Relaxed structures from a DFT study of an adlayer of CN on Al/Ir-terminated IrAl(110)

They can include metastable forms and reference structures, such as a clean host or a free molecule. Learned potentials proposed many of the starting structures, and made any amorphous part.

A slab (Al32CIr32N), relaxed in rev-vdW-DF2 with the first 32 atoms held:
66
Lattice="10.4141 0 0 -3.4714 9.8185 0 0 0 22.5" pbc="T T F"
Ir 0.868 1.227 6
Al 3.471 1.227 6
Ir 6.075 1.227 6
Al 8.678 1.227 6
Al 0 3.682 6
Ir 2.603 3.682 6
Al 5.207 3.682 6
Ir 7.81 3.682 6
Ir -0.868 6.136 6
Al 1.736 6.136 6
Ir 4.339 6.136 6
Al 6.943 6.136 6
Al -1.736 8.591 6
Ir 0.868 8.591 6
Al 3.471 8.591 6
Ir 6.075 8.591 6
Al 0 0 8.126
Ir 2.603 0 8.126
Al 5.207 0 8.126
Ir 7.81 0 8.126
Ir -0.868 2.455 8.126
Al 1.736 2.455 8.126
Ir 4.339 2.455 8.126
Al 6.943 2.455 8.126
Al -1.736 4.909 8.126
Ir 0.868 4.909 8.126
Al 3.471 4.909 8.126
Ir 6.075 4.909 8.126
Ir -2.603 7.364 8.126
Al 0 7.364 8.126
Ir 2.603 7.364 8.126
Al 5.207 7.364 8.126
Ir 0.863 1.229 10.197
Ir 6.074 1.23 10.193
Ir 2.602 3.683 10.192
Ir 7.804 3.681 10.196
Ir 4.337 6.134 10.198
Ir -0.893 6.161 10.228
Ir 0.863 8.586 10.21
Ir 6.102 8.566 10.211
Al 3.478 1.238 10.267
Al 8.678 1.223 10.273
Al -0.003 3.689 10.255
Al 5.2 3.679 10.261
Al 1.73 6.142 10.281
Al 6.932 6.127 10.286
Al -1.726 8.596 10.285
Al 3.478 8.595 10.256
Ir 2.615 0.046 12.253
Ir 7.792 0.004 12.265
Ir -0.868 2.476 12.271
Ir 4.341 2.475 12.28
Ir 0.839 4.908 12.258
Ir 6.045 4.876 12.274
Ir 2.63 7.392 12.272
Al 8.652 4.91 12.438
Ir 7.737 7.467 12.377
Al 5.212 0.029 12.524
Al 10.375 0.063 12.502
Al 6.939 2.438 12.539
Al 1.741 2.48 12.534
Al 3.439 4.917 12.522
Al 5.188 7.365 12.534
Al 0.147 7.368 12.745
C -1.651 7.354 14.033
N -0.671 7.364 14.719

A slab (Al32CIr32N), relaxed in rev-vdW-DF2 with the first 32 atoms held:
66
Lattice="10.4141 0 0 -3.4714 9.8185 0 0 0 22.5" pbc="T T F"
Ir 0.868 1.227 6
Al 3.471 1.227 6
Ir 6.075 1.227 6
Al 8.678 1.227 6
Al 0 3.682 6
Ir 2.603 3.682 6
Al 5.207 3.682 6
Ir 7.81 3.682 6
Ir -0.868 6.136 6
Al 1.736 6.136 6
Ir 4.339 6.136 6
Al 6.943 6.136 6
Al -1.736 8.591 6
Ir 0.868 8.591 6
Al 3.471 8.591 6
Ir 6.075 8.591 6
Al 0 0 8.126
Ir 2.603 0 8.126
Al 5.207 0 8.126
Ir 7.81 0 8.126
Ir -0.868 2.455 8.126
Al 1.736 2.455 8.126
Ir 4.339 2.455 8.126
Al 6.943 2.455 8.126
Al -1.736 4.909 8.126
Ir 0.868 4.909 8.126
Al 3.471 4.909 8.126
Ir 6.075 4.909 8.126
Ir -2.603 7.364 8.126
Al 0 7.364 8.126
Ir 2.603 7.364 8.126
Al 5.207 7.364 8.126
Ir 0.881 1.218 10.239
Ir 6.072 1.232 10.203
Ir 2.61 3.699 10.179
Ir 7.843 3.659 10.231
Ir -0.873 6.138 10.203
Ir 4.337 6.138 10.196
Ir 0.815 8.628 10.238
Ir 6.061 8.579 10.179
Al 3.48 1.245 10.284
Al 8.675 1.223 10.285
Al 0.003 3.686 10.285
Al 5.223 3.69 10.265
Al 6.94 6.118 10.265
Al 1.733 6.164 10.259
Al -1.749 8.577 10.284
Al 3.445 8.585 10.259
Ir 4.364 2.501 12.273
Ir 9.508 2.482 12.329
Ir 6.074 4.91 12.282
Ir 0.882 4.969 12.265
Ir 7.775 7.325 12.273
Ir 2.59 7.373 12.278
Ir 4.288 9.785 12.265
Al 1.802 2.623 12.367
Al 6.805 9.7 12.367
Ir -0.852 9.807 12.382
Al 6.939 2.455 12.55
Al -1.737 4.912 12.55
Al 5.205 0.01 12.55
Al 3.492 4.959 12.568
Al 5.167 7.328 12.568
Al -0.01 7.362 12.55
C 1.446 0.818 13.688
N 0.461 1.514 13.919

A slab (Al32CIr32N), relaxed in rev-vdW-DF2 with the first 32 atoms held:
66
Lattice="10.4141 0 0 -3.4714 9.8185 0 0 0 22.5" pbc="T T F"
Ir 0.868 1.227 6
Al 3.471 1.227 6
Ir 6.075 1.227 6
Al 8.678 1.227 6
Al 0 3.682 6
Ir 2.603 3.682 6
Al 5.207 3.682 6
Ir 7.81 3.682 6
Ir -0.868 6.136 6
Al 1.736 6.136 6
Ir 4.339 6.136 6
Al 6.943 6.136 6
Al -1.736 8.591 6
Ir 0.868 8.591 6
Al 3.471 8.591 6
Ir 6.075 8.591 6
Al 0 0 8.126
Ir 2.603 0 8.126
Al 5.207 0 8.126
Ir 7.81 0 8.126
Ir -0.868 2.455 8.126
Al 1.736 2.455 8.126
Ir 4.339 2.455 8.126
Al 6.943 2.455 8.126
Al -1.736 4.909 8.126
Ir 0.868 4.909 8.126
Al 3.471 4.909 8.126
Ir 6.075 4.909 8.126
Ir -2.603 7.364 8.126
Al 0 7.364 8.126
Ir 2.603 7.364 8.126
Al 5.207 7.364 8.126
Ir 0.866 1.228 10.201
Ir 6.108 1.215 10.213
Ir 2.599 3.684 10.197
Ir 7.811 3.681 10.201
Ir -0.865 6.133 10.197
Ir 4.322 6.146 10.209
Ir 0.882 8.578 10.208
Ir 6.052 8.618 10.213
Al 3.47 1.229 10.277
Al 8.69 1.245 10.281
Al -0.003 3.679 10.264
Al 5.206 3.679 10.258
Al 1.726 6.123 10.3
Al 6.945 6.135 10.277
Al -1.738 8.589 10.258
Al 3.466 8.585 10.278
Ir -0.862 2.465 12.284
Ir 4.344 2.482 12.269
Ir 0.836 4.866 12.287
Ir 6.059 4.882 12.273
Ir -2.582 7.379 12.269
Ir 2.598 7.37 12.337
Ir -0.891 9.796 12.273
Al 5.124 0.061 12.446
Al 5.29 7.308 12.442
Ir 4.278 9.742 12.398
Al 10.399 0.007 12.523
Al 1.75 2.433 12.539
Al 6.951 2.446 12.526
Al 3.446 4.901 12.522
Al 8.651 4.918 12.538
Al -0.004 7.339 12.525
C 3.658 8.797 14.021
N 3.116 7.992 14.725

A slab (Al32C2Ir32N2), relaxed in rev-vdW-DF2 with the first 32 atoms held:
68
Lattice="10.4141 0 0 -3.4714 9.8185 0 0 0 22.5" pbc="T T F"
Ir 0.868 1.227 6
Al 3.471 1.227 6
Ir 6.075 1.227 6
Al 8.678 1.227 6
Al 0 3.682 6
Ir 2.603 3.682 6
Al 5.207 3.682 6
Ir 7.81 3.682 6
Ir -0.868 6.136 6
Al 1.736 6.136 6
Ir 4.339 6.136 6
Al 6.943 6.136 6
Al -1.736 8.591 6
Ir 0.868 8.591 6
Al 3.471 8.591 6
Ir 6.075 8.591 6
Al 0 0 8.126
Ir 2.603 0 8.126
Al 5.207 0 8.126
Ir 7.81 0 8.126
Ir -0.868 2.455 8.126
Al 1.736 2.455 8.126
Ir 4.339 2.455 8.126
Al 6.943 2.455 8.126
Al -1.736 4.909 8.126
Ir 0.868 4.909 8.126
Al 3.471 4.909 8.126
Ir 6.075 4.909 8.126
Ir -2.603 7.364 8.126
Al 0 7.364 8.126
Ir 2.603 7.364 8.126
Al 5.207 7.364 8.126
Ir 0.872 1.217 10.205
Ir 2.635 3.676 10.204
Ir 7.797 3.679 10.213
Ir -0.876 6.142 10.186
Al 1.728 6.121 10.229
Ir 4.34 6.139 10.192
Al 6.941 6.155 10.239
Ir 0.862 8.602 10.23
Ir 6.039 8.615 10.213
Al 3.477 1.227 10.254
Ir 6.072 1.228 10.274
Al 8.665 1.237 10.263
Al 0.008 3.694 10.264
Al 5.222 3.701 10.277
Al -1.749 8.588 10.287
Al 3.466 8.572 10.275
Ir -0.869 2.477 12.239
Ir 2.542 0.084 12.29
Ir 4.205 2.486 12.339
Ir 0.864 4.948 12.267
Ir 6.09 4.996 12.267
Ir 2.567 7.26 12.252
Ir 7.788 7.333 12.271
Ir 4.451 9.798 12.361
Al 1.647 2.541 12.513
Al -1.711 4.931 12.538
Al -0.059 7.346 12.493
Al 1.851 9.633 12.461
Al -3.429 9.785 12.519
Al 3.477 4.909 12.574
Al 5.18 7.366 12.559
Al 6.859 2.649 12.651
C 4.257 1.235 13.81
C 7.502 0.986 13.974
N 4.315 0.116 14.283
N 7.195 1.954 14.608

A slab (Al32C2Ir32N2), relaxed in rev-vdW-DF2 with the first 32 atoms held:
68
Lattice="10.4141 0 0 -3.4714 9.8185 0 0 0 22.5" pbc="T T F"
Ir 0.868 1.227 6
Al 3.471 1.227 6
Ir 6.075 1.227 6
Al 8.678 1.227 6
Al 0 3.682 6
Ir 2.603 3.682 6
Al 5.207 3.682 6
Ir 7.81 3.682 6
Ir -0.868 6.136 6
Al 1.736 6.136 6
Ir 4.339 6.136 6
Al 6.943 6.136 6
Al -1.736 8.591 6
Ir 0.868 8.591 6
Al 3.471 8.591 6
Ir 6.075 8.591 6
Al 0 0 8.126
Ir 2.603 0 8.126
Al 5.207 0 8.126
Ir 7.81 0 8.126
Ir -0.868 2.455 8.126
Al 1.736 2.455 8.126
Ir 4.339 2.455 8.126
Al 6.943 2.455 8.126
Al -1.736 4.909 8.126
Ir 0.868 4.909 8.126
Al 3.471 4.909 8.126
Ir 6.075 4.909 8.126
Ir -2.603 7.364 8.126
Al 0 7.364 8.126
Ir 2.603 7.364 8.126
Al 5.207 7.364 8.126
Ir 0.868 1.227 10.195
Ir 2.639 3.664 10.206
Ir 7.804 3.676 10.222
Ir -0.868 6.137 10.186
Al 1.734 6.119 10.235
Ir 4.339 6.137 10.193
Al 6.944 6.154 10.235
Ir 0.874 8.597 10.222
Ir 6.039 8.609 10.206
Al 3.482 1.22 10.258
Ir 6.075 1.227 10.279
Al 8.667 1.235 10.259
Al 0.013 3.693 10.268
Al 5.218 3.698 10.282
Al -1.749 8.58 10.269
Al 3.461 8.575 10.282
Ir 2.565 0.01 12.245
Ir -0.831 2.448 12.244
Ir 0.879 4.941 12.267
Ir 6.102 5.006 12.261
Ir 2.576 7.267 12.261
Ir 7.798 7.332 12.267
Ir 4.213 2.471 12.351
Ir 4.465 9.802 12.351
Al 1.678 2.508 12.513
Al -1.692 4.935 12.521
Al -0.045 7.338 12.52
Al -3.415 9.766 12.513
Al 6.855 2.646 12.574
Al 3.487 4.901 12.564
Al 5.19 7.372 12.564
Al 1.824 9.628 12.568
C 7.649 1.082 13.929
C 4.49 1.366 13.925
N 4.705 0.341 14.513
N 7.428 2.103 14.521

A slab (Al32C2Ir32N2), relaxed in rev-vdW-DF2 with the first 32 atoms held:
68
Lattice="10.4141 0 0 -3.4714 9.8185 0 0 0 22.5" pbc="T T F"
Ir 0.868 1.227 6
Al 3.471 1.227 6
Ir 6.075 1.227 6
Al 8.678 1.227 6
Al 0 3.682 6
Ir 2.603 3.682 6
Al 5.207 3.682 6
Ir 7.81 3.682 6
Ir -0.868 6.136 6
Al 1.736 6.136 6
Ir 4.339 6.136 6
Al 6.943 6.136 6
Al -1.736 8.591 6
Ir 0.868 8.591 6
Al 3.471 8.591 6
Ir 6.075 8.591 6
Al 0 0 8.126
Ir 2.603 0 8.126
Al 5.207 0 8.126
Ir 7.81 0 8.126
Ir -0.868 2.455 8.126
Al 1.736 2.455 8.126
Ir 4.339 2.455 8.126
Al 6.943 2.455 8.126
Al -1.736 4.909 8.126
Ir 0.868 4.909 8.126
Al 3.471 4.909 8.126
Ir 6.075 4.909 8.126
Ir -2.603 7.364 8.126
Al 0 7.364 8.126
Ir 2.603 7.364 8.126
Al 5.207 7.364 8.126
Ir 0.86 1.226 10.21
Ir 6.045 1.241 10.222
Ir 2.639 3.665 10.207
Ir 7.806 3.686 10.199
Ir 4.343 6.132 10.199
Ir -0.903 6.154 10.207
Ir 0.876 8.592 10.21
Ir 6.105 8.577 10.222
Al 3.477 1.224 10.269
Al 8.677 1.222 10.261
Al 0.006 3.692 10.252
Al 5.214 3.689 10.268
Al 1.729 6.126 10.252
Al 6.936 6.129 10.268
Al -1.741 8.594 10.269
Al 3.473 8.596 10.261
Ir 2.604 0 12.231
Ir 7.81 0 12.246
Ir -0.873 2.483 12.263
Ir 0.868 4.909 12.253
Ir 6.075 4.909 12.275
Ir 2.608 7.336 12.263
Al 6.952 2.447 12.428
Ir 4.232 2.492 12.37
Ir -2.496 7.326 12.37
Al 5.198 7.371 12.428
Al 1.68 2.483 12.499
Al -1.71 4.902 12.54
Al 3.446 4.917 12.54
Al 0.055 7.335 12.499
Al 10.342 0.138 12.764
Al 1.807 9.68 12.765
C 4.666 1.569 14.03
C 7.484 8.25 14.03
N 4.976 0.638 14.715
N -3.241 9.181 14.715

A slab (Al32C3Ir32N3), relaxed in rev-vdW-DF2 with the first 32 atoms held:
70
Lattice="10.4141 0 0 -3.4714 9.8185 0 0 0 22.5" pbc="T T F"
Ir 0.868 1.227 6
Al 3.471 1.227 6
Ir 6.075 1.227 6
Al 8.678 1.227 6
Al 0 3.682 6
Ir 2.603 3.682 6
Al 5.207 3.682 6
Ir 7.81 3.682 6
Ir -0.868 6.136 6
Al 1.736 6.136 6
Ir 4.339 6.136 6
Al 6.943 6.136 6
Al -1.736 8.591 6
Ir 0.868 8.591 6
Al 3.471 8.591 6
Ir 6.075 8.591 6
Al 0 0 8.126
Ir 2.603 0 8.126
Al 5.207 0 8.126
Ir 7.81 0 8.126
Ir -0.868 2.455 8.126
Al 1.736 2.455 8.126
Ir 4.339 2.455 8.126
Al 6.943 2.455 8.126
Al -1.736 4.909 8.126
Ir 0.868 4.909 8.126
Al 3.471 4.909 8.126
Ir 6.075 4.909 8.126
Ir -2.603 7.364 8.126
Al 0 7.364 8.126
Ir 2.603 7.364 8.126
Al 5.207 7.364 8.126
Ir 0.87 1.214 10.205
Al 3.468 1.229 10.248
Ir 2.623 3.677 10.2
Ir 7.769 3.703 10.245
Ir -0.885 6.135 10.201
Al 1.735 6.129 10.212
Ir 4.367 6.119 10.205
Ir 0.858 8.611 10.224
Ir 6.036 8.613 10.217
Ir 6.066 1.232 10.276
Al 8.665 1.247 10.25
Al 0 3.697 10.262
Al 5.202 3.691 10.265
Al 6.947 6.152 10.259
Al -1.742 8.598 10.269
Al 3.465 8.572 10.264
Ir 9.521 2.496 12.228
Ir 2.557 7.279 12.234
Ir 2.531 0.101 12.3
Ir 4.177 2.491 12.33
Ir 0.889 4.969 12.258
Ir -2.607 7.393 12.25
Ir 5.994 5.057 12.367
Al 1.841 9.645 12.448
Ir 4.44 9.816 12.351
Al 0.032 0.014 12.518
Al 1.623 2.553 12.507
Al 6.838 2.623 12.539
Al -0.031 7.375 12.465
Al 5.136 7.414 12.502
Al 3.436 4.92 12.61
Al -1.558 4.944 12.756
C 4.2 1.228 13.793
C 7.453 1.015 13.948
C 7.035 5.087 14.017
N 4.22 0.088 14.228
N 7.1 1.988 14.547
N 8.033 5.188 14.668

A slab (Al32C3Ir32N3), relaxed in rev-vdW-DF2 with the first 32 atoms held:
70
Lattice="10.4141 0 0 -3.4714 9.8185 0 0 0 22.5" pbc="T T F"
Ir 0.868 1.227 6
Al 3.471 1.227 6
Ir 6.075 1.227 6
Al 8.678 1.227 6
Al 0 3.682 6
Ir 2.603 3.682 6
Al 5.207 3.682 6
Ir 7.81 3.682 6
Ir -0.868 6.136 6
Al 1.736 6.136 6
Ir 4.339 6.136 6
Al 6.943 6.136 6
Al -1.736 8.591 6
Ir 0.868 8.591 6
Al 3.471 8.591 6
Ir 6.075 8.591 6
Al 0 0 8.126
Ir 2.603 0 8.126
Al 5.207 0 8.126
Ir 7.81 0 8.126
Ir -0.868 2.455 8.126
Al 1.736 2.455 8.126
Ir 4.339 2.455 8.126
Al 6.943 2.455 8.126
Al -1.736 4.909 8.126
Ir 0.868 4.909 8.126
Al 3.471 4.909 8.126
Ir 6.075 4.909 8.126
Ir -2.603 7.364 8.126
Al 0 7.364 8.126
Ir 2.603 7.364 8.126
Al 5.207 7.364 8.126
Ir 0.86 1.232 10.202
Al 3.484 1.225 10.247
Al 8.669 1.228 10.248
Ir 2.616 3.675 10.226
Ir 7.811 3.671 10.233
Ir -0.829 6.106 10.204
Ir 4.335 6.128 10.203
Al 6.957 6.157 10.218
Ir 0.878 8.59 10.215
Ir 6.044 8.601 10.2
Ir 6.077 1.226 10.271
Al 0.004 3.673 10.283
Al 5.206 3.708 10.275
Al 1.753 6.117 10.259
Al -1.743 8.576 10.254
Al 3.465 8.58 10.254
Ir 2.625 7.337 12.246
Ir -0.872 9.814 12.229
Ir -0.814 2.367 12.284
Ir 4.223 2.485 12.338
Ir 6.127 5.028 12.252
Ir 7.808 7.342 12.255
Ir 4.467 9.791 12.337
Al 1.693 2.488 12.441
Ir 0.813 5.009 12.372
Al 6.822 2.649 12.464
Al -1.715 4.944 12.517
Al -0.053 7.395 12.487
Al -3.39 9.738 12.516
Al 5.236 7.388 12.567
Al 1.818 9.682 12.626
Al 3.655 4.923 12.818
C 7.882 1.217 13.812
C 4.629 1.491 13.966
C 1.813 4.978 14.047
N 7.832 2.337 14.283
N 4.93 0.519 14.598
N 2.795 5.042 14.727

A slab (Al32C3Ir32N3), relaxed in rev-vdW-DF2 with the first 32 atoms held:
70
Lattice="10.4141 0 0 -3.4714 9.8185 0 0 0 22.5" pbc="T T F"
Ir 0.868 1.227 6
Al 3.471 1.227 6
Ir 6.075 1.227 6
Al 8.678 1.227 6
Al 0 3.682 6
Ir 2.603 3.682 6
Al 5.207 3.682 6
Ir 7.81 3.682 6
Ir -0.868 6.136 6
Al 1.736 6.136 6
Ir 4.339 6.136 6
Al 6.943 6.136 6
Al -1.736 8.591 6
Ir 0.868 8.591 6
Al 3.471 8.591 6
Ir 6.075 8.591 6
Al 0 0 8.126
Ir 2.603 0 8.126
Al 5.207 0 8.126
Ir 7.81 0 8.126
Ir -0.868 2.455 8.126
Al 1.736 2.455 8.126
Ir 4.339 2.455 8.126
Al 6.943 2.455 8.126
Al -1.736 4.909 8.126
Ir 0.868 4.909 8.126
Al 3.471 4.909 8.126
Ir 6.075 4.909 8.126
Ir -2.603 7.364 8.126
Al 0 7.364 8.126
Ir 2.603 7.364 8.126
Al 5.207 7.364 8.126
Ir 0.865 1.216 10.204
Al 3.477 1.235 10.24
Al 8.661 1.236 10.25
Ir 2.607 3.691 10.215
Ir 7.793 3.678 10.221
Ir -0.843 6.115 10.204
Ir 4.34 6.131 10.198
Al 6.949 6.16 10.222
Ir 0.861 8.6 10.235
Ir 6.041 8.616 10.208
Ir 6.068 1.23 10.272
Al -0.004 3.683 10.261
Al 5.211 3.709 10.278
Al 1.744 6.117 10.252
Al -1.748 8.586 10.275
Al 3.471 8.575 10.256
Ir 9.536 2.454 12.241
Ir 2.618 7.297 12.24
Ir 2.544 0.096 12.276
Ir 4.192 2.506 12.325
Ir 6.113 5.021 12.264
Ir 7.781 7.345 12.258
Al 1.645 2.547 12.418
Ir 0.782 5.019 12.379
Al -0.09 7.407 12.443
Ir 4.452 9.804 12.351
Al 1.857 9.664 12.458
Al -3.428 9.776 12.519
Al 6.831 2.658 12.619
Al -1.748 4.941 12.555
Al 5.214 7.392 12.562
Al 3.671 4.939 12.894
C 4.269 1.267 13.808
C 7.536 1.022 13.95
C 1.776 4.973 14.052
N 4.349 0.149 14.282
N 7.248 2.007 14.57
N 2.746 5.017 14.752

A slab (Al32C3Ir32N3), relaxed in rev-vdW-DF2 with the first 32 atoms held:
70
Lattice="10.4141 0 0 -3.4714 9.8185 0 0 0 22.5" pbc="T T F"
Ir 0.868 1.227 6
Al 3.471 1.227 6
Ir 6.075 1.227 6
Al 8.678 1.227 6
Al 0 3.682 6
Ir 2.603 3.682 6
Al 5.207 3.682 6
Ir 7.81 3.682 6
Ir -0.868 6.136 6
Al 1.736 6.136 6
Ir 4.339 6.136 6
Al 6.943 6.136 6
Al -1.736 8.591 6
Ir 0.868 8.591 6
Al 3.471 8.591 6
Ir 6.075 8.591 6
Al 0 0 8.126
Ir 2.603 0 8.126
Al 5.207 0 8.126
Ir 7.81 0 8.126
Ir -0.868 2.455 8.126
Al 1.736 2.455 8.126
Ir 4.339 2.455 8.126
Al 6.943 2.455 8.126
Al -1.736 4.909 8.126
Ir 0.868 4.909 8.126
Al 3.471 4.909 8.126
Ir 6.075 4.909 8.126
Ir -2.603 7.364 8.126
Al 0 7.364 8.126
Ir 2.603 7.364 8.126
Al 5.207 7.364 8.126
Ir 0.868 1.232 10.207
Ir 6.075 1.24 10.2
Ir 2.569 3.699 10.225
Ir 7.771 3.699 10.223
Ir -0.862 6.143 10.22
Ir 4.36 6.125 10.207
Ir 0.859 8.59 10.205
Al 3.475 8.595 10.228
Ir 6.102 8.574 10.206
Al 3.469 1.233 10.26
Al 8.665 1.22 10.264
Al -0.01 3.678 10.252
Al 5.195 3.675 10.263
Al 6.936 6.145 10.278
Al 1.733 6.16 10.28
Al -1.727 8.585 10.261
Ir 4.304 2.468 12.247
Ir 9.492 2.471 12.232
Ir 2.594 0.006 12.251
Ir 0.724 4.947 12.343
Ir 2.626 7.436 12.259
Ir 4.297 9.789 12.261
Al 3.378 4.96 12.409
Ir 5.925 4.953 12.368
Al 8.595 4.96 12.364
Ir 7.734 7.487 12.364
Al 5.186 0.031 12.505
Al 10.334 0.055 12.482
Al 5.18 7.404 12.587
Al 1.758 2.344 12.723
Al 6.96 2.292 12.774
Al 0.15 7.39 12.808
C 1.151 4.025 14.013
C 6.399 4.031 14.022
C -1.68 7.43 14.039
N 1.466 3.089 14.689
N 6.731 3.104 14.7
N -0.7 7.485 14.722

A slab (Al32C4Ir32N4), relaxed in rev-vdW-DF2 with the first 32 atoms held:
72
Lattice="10.4141 0 0 -3.4714 9.8185 0 0 0 22.5" pbc="T T F"
Ir 0.868 1.227 6
Al 3.471 1.227 6
Ir 6.075 1.227 6
Al 8.678 1.227 6
Al 0 3.682 6
Ir 2.603 3.682 6
Al 5.207 3.682 6
Ir 7.81 3.682 6
Ir -0.868 6.136 6
Al 1.736 6.136 6
Ir 4.339 6.136 6
Al 6.943 6.136 6
Al -1.736 8.591 6
Ir 0.868 8.591 6
Al 3.471 8.591 6
Ir 6.075 8.591 6
Al 0 0 8.126
Ir 2.603 0 8.126
Al 5.207 0 8.126
Ir 7.81 0 8.126
Ir -0.868 2.455 8.126
Al 1.736 2.455 8.126
Ir 4.339 2.455 8.126
Al 6.943 2.455 8.126
Al -1.736 4.909 8.126
Ir 0.868 4.909 8.126
Al 3.471 4.909 8.126
Ir 6.075 4.909 8.126
Ir -2.603 7.364 8.126
Al 0 7.364 8.126
Ir 2.603 7.364 8.126
Al 5.207 7.364 8.126
Ir 0.857 1.235 10.202
Al 3.476 1.224 10.237
Al 8.672 1.234 10.237
Ir 2.605 3.671 10.223
Al 1.745 6.134 10.238
Ir 4.362 6.109 10.202
Al 6.964 6.148 10.232
Ir 0.871 8.588 10.228
Al 3.463 8.577 10.238
Ir 6.048 8.593 10.201
Ir 6.079 1.224 10.266
Al 0.006 3.668 10.273
Al 5.195 3.682 10.252
Ir 7.798 3.693 10.27
Ir -0.838 6.111 10.253
Al -1.735 8.59 10.252
Ir 2.609 0.024 12.238
Ir 2.645 7.338 12.232
Ir -2.605 7.381 12.238
Ir -0.818 2.36 12.282
Ir 4.231 2.457 12.344
Ir 6.027 5.066 12.331
Ir 4.469 9.786 12.32
Al 6.812 2.63 12.411
Ir 1.026 4.905 12.355
Al 1.694 2.454 12.542
Al -1.527 4.883 12.493
Al 3.529 4.894 12.526
Al 5.194 7.415 12.525
Al -3.375 9.764 12.518
Al -0.034 7.507 12.635
Al 1.827 9.707 12.591
C 7.886 1.207 13.787
C 7.174 5.205 13.893
C 4.665 1.481 13.982
C 0.762 5.944 13.989
N 7.841 2.351 14.197
N 8.238 5.35 14.428
N 4.997 0.523 14.614
N 0.545 6.95 14.599

A slab (Al32C4Ir32N4), relaxed in rev-vdW-DF2 with the first 32 atoms held:
72
Lattice="10.4141 0 0 -3.4714 9.8185 0 0 0 22.5" pbc="T T F"
Ir 0.868 1.227 6
Al 3.471 1.227 6
Ir 6.075 1.227 6
Al 8.678 1.227 6
Al 0 3.682 6
Ir 2.603 3.682 6
Al 5.207 3.682 6
Ir 7.81 3.682 6
Ir -0.868 6.136 6
Al 1.736 6.136 6
Ir 4.339 6.136 6
Al 6.943 6.136 6
Al -1.736 8.591 6
Ir 0.868 8.591 6
Al 3.471 8.591 6
Ir 6.075 8.591 6
Al 0 0 8.126
Ir 2.603 0 8.126
Al 5.207 0 8.126
Ir 7.81 0 8.126
Ir -0.868 2.455 8.126
Al 1.736 2.455 8.126
Ir 4.339 2.455 8.126
Al 6.943 2.455 8.126
Al -1.736 4.909 8.126
Ir 0.868 4.909 8.126
Al 3.471 4.909 8.126
Ir 6.075 4.909 8.126
Ir -2.603 7.364 8.126
Al 0 7.364 8.126
Ir 2.603 7.364 8.126
Al 5.207 7.364 8.126
Ir 0.855 1.233 10.203
Al 3.477 1.225 10.244
Al 8.664 1.239 10.24
Ir 2.609 3.674 10.223
Ir -0.832 6.1 10.227
Al 1.766 6.124 10.239
Ir 4.369 6.107 10.213
Al 6.964 6.151 10.237
Al -1.733 8.59 10.24
Ir 0.877 8.595 10.21
Al 3.465 8.574 10.239
Ir 6.047 8.6 10.2
Ir 6.073 1.224 10.272
Al 0 3.674 10.278
Al 5.191 3.691 10.262
Ir 7.789 3.697 10.271
Ir 2.6 0.002 12.238
Ir 2.625 7.342 12.232
Ir -2.597 7.404 12.229
Ir -0.833 2.385 12.277
Ir 4.205 2.49 12.339
Ir 4.459 9.789 12.322
Al 1.677 2.479 12.446
Al 6.802 2.628 12.42
Ir 0.873 5.006 12.36
Ir 6.043 5.069 12.353
Al -0.013 7.411 12.457
Al 5.193 7.417 12.494
Al -3.392 9.784 12.523
Al -1.58 4.941 12.628
Al 1.811 9.677 12.624
Al 3.589 4.921 12.862
C 7.846 1.192 13.804
C 4.611 1.486 13.962
C 7.116 5.194 13.981
C 1.787 4.981 14.09
N 7.786 2.326 14.231
N 4.91 0.509 14.587
N 8.135 5.344 14.591
N 2.747 5.034 14.799

A slab (Al32C4Ir32N4), relaxed in rev-vdW-DF2 with the first 32 atoms held:
72
Lattice="10.4141 0 0 -3.4714 9.8185 0 0 0 22.5" pbc="T T F"
Ir 0.868 1.227 6
Al 3.471 1.227 6
Ir 6.075 1.227 6
Al 8.678 1.227 6
Al 0 3.682 6
Ir 2.603 3.682 6
Al 5.207 3.682 6
Ir 7.81 3.682 6
Ir -0.868 6.136 6
Al 1.736 6.136 6
Ir 4.339 6.136 6
Al 6.943 6.136 6
Al -1.736 8.591 6
Ir 0.868 8.591 6
Al 3.471 8.591 6
Ir 6.075 8.591 6
Al 0 0 8.126
Ir 2.603 0 8.126
Al 5.207 0 8.126
Ir 7.81 0 8.126
Ir -0.868 2.455 8.126
Al 1.736 2.455 8.126
Ir 4.339 2.455 8.126
Al 6.943 2.455 8.126
Al -1.736 4.909 8.126
Ir 0.868 4.909 8.126
Al 3.471 4.909 8.126
Ir 6.075 4.909 8.126
Ir -2.603 7.364 8.126
Al 0 7.364 8.126
Ir 2.603 7.364 8.126
Al 5.207 7.364 8.126
Ir 0.857 1.249 10.23
Ir 6.082 1.233 10.223
Al 0.002 3.698 10.239
Ir 2.598 3.67 10.23
Al 5.206 3.675 10.245
Ir 7.802 3.675 10.217
Ir 4.329 6.145 10.21
Ir -0.863 6.155 10.217
Al -1.742 8.583 10.242
Ir 0.862 8.59 10.206
Ir 6.067 8.587 10.217
Al 3.472 1.223 10.257
Al 8.668 1.24 10.277
Al 1.733 6.146 10.253
Al 6.93 6.143 10.261
Al 3.478 8.597 10.251
Ir 6.02 4.923 12.249
Ir 2.583 7.386 12.25
Ir -0.895 9.794 12.237
Ir 9.492 2.559 12.28
Ir 0.71 4.961 12.342
Ir 7.666 0.044 12.356
Al 5.131 0.056 12.405
Al 10.313 0.054 12.378
Ir 4.271 2.575 12.354
Al 3.369 4.956 12.428
Al 8.568 5.008 12.391
Ir 7.708 7.488 12.353
Al 1.794 2.345 12.574
Al 7.036 2.471 12.799
Al 5.214 7.269 12.8
Al 0.107 7.388 12.813
C 0.707 3.775 13.878
C 5.243 2.578 14.048
C -1.72 7.471 14.037
C 4.538 8.946 14.048
N 0.729 2.666 14.373
N 6.218 2.662 14.736
N -0.741 7.536 14.724
N 4.792 7.994 14.727
